Relaxed surfaces of Cs2BaTe2 (Ibam)

Miller indices refer to the conventional cell with roughly a = 9.0 Å, b = 15.2 Å, c = 8.2 Å. A slab's termination, or an adsorbate's site, needn't be the most stable one. Unless it was free, the lattice is the bulk crystal's, which may come from another functional.

A (010) slab (4 Ba, 8 Cs and 8 Te atoms), relaxed in r2SCAN+rVV10 with the first 8 atoms held:
20
Lattice="8.1759 0 0 0 9.1187 0 0 0 28.2028" pbc="T T F"
Te 4.088 2.489 12.01
Te 0 6.63 12.01
Cs 0 1.249 12.514
Cs 4.088 7.869 12.514
Cs 4.088 3.31 15.689
Cs 0 5.809 15.689
Te 0 2.071 16.193
Te 4.088 7.048 16.193
Cs 4.088 1.273 8.283
Cs 0 7.846 8.283
Te 0 2.437 8.724
Te 4.088 6.682 8.724
Ba 2.044 4.559 10.335
Ba 6.132 4.559 10.335
Ba 2.044 0 17.868
Ba 6.132 0 17.868
Te 4.088 2.122 19.479
Te 0 6.996 19.479
Cs 0 3.286 19.92
Cs 4.088 5.832 19.92

A (121) slab (6 Ba, 12 Cs and 12 Te atoms), relaxed in r2SCAN+rVV10 with the first 10 atoms held:
30
Lattice="9.6815 0 0 0.842 12.2183 0 0 0 29.8526" pbc="T T F"
Cs 1.27 6.316 12.916
Cs 6.345 3.231 13.278
Ba 3.64 9.991 13.745
Te 4.812 6.997 14.682
Te 4.194 0.589 14.898
Te 10.199 10.028 14.955
Te 9.581 3.621 15.171
Ba 1.072 0.627 16.108
Cs 8.048 7.387 16.574
Cs 3.442 4.301 16.936
Cs 4.748 0.622 8.663
Ba 7.492 4.112 8.989
Cs 10.346 9.906 9.014
Te 8.23 1.097 9.986
Te 4.303 4.103 9.985
Te 8.424 6.988 10.319
Te 4.022 10.116 10.48
Ba 5.247 7.058 11.228
Cs 1.756 1.826 11.882
Cs 7.597 10.762 12.391
Cs 7.639 12.074 17.462
Cs 2.956 8.791 17.97
Ba 9.146 3.559 18.624
Te 0.69 0.501 19.373
Te 5.969 3.63 19.533
Te 10.09 6.514 19.868
Te 6.163 9.52 19.866
Cs 4.048 0.711 20.838
Ba 6.901 6.505 20.864
Cs 9.645 9.996 21.189

A (211) slab (6 Ba, 12 Cs and 12 Te atoms), relaxed in r2SCAN+rVV10 with the first 10 atoms held:
30
Lattice="9.6815 0 0 1.5174 15.004 0 0 0 26.7225" pbc="T T F"
Te 5.712 5.906 12.039
Ba 2.589 4.75 12.399
Cs 1.633 12.906 12.861
Cs 8.412 9.099 13.046
Te 4.869 10.99 13.112
Te 2.035 1.678 13.61
Cs 8.174 3.569 13.676
Cs 6.789 14.765 13.861
Ba 4.315 7.917 14.323
Te 1.193 6.762 14.684
Ba 10.359 13.124 8.392
Te 3.692 14.344 8.599
Cs 4.653 2.395 9.172
Cs 8.176 6.828 9.222
Te 1.48 4.736 9.318
Te 9.651 10.258 9.755
Cs 6.378 12.305 10.049
Cs 3.158 8.406 10.115
Ba 0.672 1.635 10.423
Te 7.347 0.182 10.611
Te 9.239 12.485 16.112
Ba 6.232 11.033 16.299
Cs 3.747 4.262 16.608
Cs 0.527 0.363 16.674
Te 6.935 2.409 16.967
Te 5.425 7.931 17.405
Cs 8.41 5.84 17.5
Cs 2.252 10.273 17.55
Te 4.729 13.327 18.123
Ba 7.744 14.548 18.33

A (110) slab (4 Ba, 8 Cs and 8 Te atoms), relaxed in r2SCAN+rVV10 with the first 8 atoms held:
20
Lattice="8.1759 0 0 4.088 8.7761 0 0 0 31.8516" pbc="T T F"
Te 8.176 7.23 12.938
Cs 4.088 8.304 13.735
Te 4.088 4.396 14.661
Cs 4.088 0.826 15.87
Cs 8.176 4.61 15.982
Te 8.176 1.04 17.191
Cs 4.088 5.908 18.117
Te 8.176 6.982 18.914
Cs 4.088 8.543 8.428
Te 4.088 5.122 9.469
Cs 4.088 1.37 10.714
Te 8.176 2.156 11.176
Ba 6.179 4.747 11.993
Ba 10.173 4.747 11.993
Ba 2.091 0.689 19.859
Ba 6.085 0.689 19.859
Te 4.088 3.28 20.676
Cs 8.176 4.066 21.138
Te 8.176 0.314 22.382
Cs 4.088 5.669 23.424
